Relaxed crystal structures

Ca3AsBr3 (Pm-3m), relaxed in PBE:
{"group": "Pm-3m", "cell": {"a": 5.957}, "sites": [["As", "1a", 0, 0, 0], ["Ca", "3d", 0.5, 0, 0], ["Br", "3c", 0, 0.5, 0.5]]}

Ca2AsBr (R-3m), relaxed in PBE:
{"group": "R-3m", "cell": {"a": 4.329, "c": 21.353}, "sites": [["As", "3a", 0, 0, 0], ["Br", "3b", 0, 0, 0.5], ["Ca", "6c", 0, 0, 0.2644]]}

Sr2AsBr (R-3m), relaxed in PBE:
{"group": "R-3m", "cell": {"a": 4.568, "c": 22.469}, "sites": [["As", "3a", 0, 0, 0], ["Br", "3b", 0, 0, 0.5], ["Sr", "6c", 0, 0, 0.263]]}

Cd2As2O7 (C2/m), relaxed in PBE:
{"group": "C2/m", "cell": {"a": 7.105, "b": 9.218, "c": 4.936, "beta": 102.23}, "sites": [["Cd", "4h", 0, 0.3049, 0.5], ["As", "4i", 0.2257, 0, 0.9079], ["O", "2a", 0, 0, 0], ["O", "4i", 0.386, 0, 0.2156], ["O", "8j", 0.234, 0.1541, 0.722]]}

Ba2AsBr (R-3m), relaxed in PBE:
{"group": "R-3m", "cell": {"a": 4.788, "c": 23.854}, "sites": [["As", "3a", 0, 0, 0], ["Br", "3b", 0, 0, 0.5], ["Ba", "6c", 0, 0, 0.2612]]}
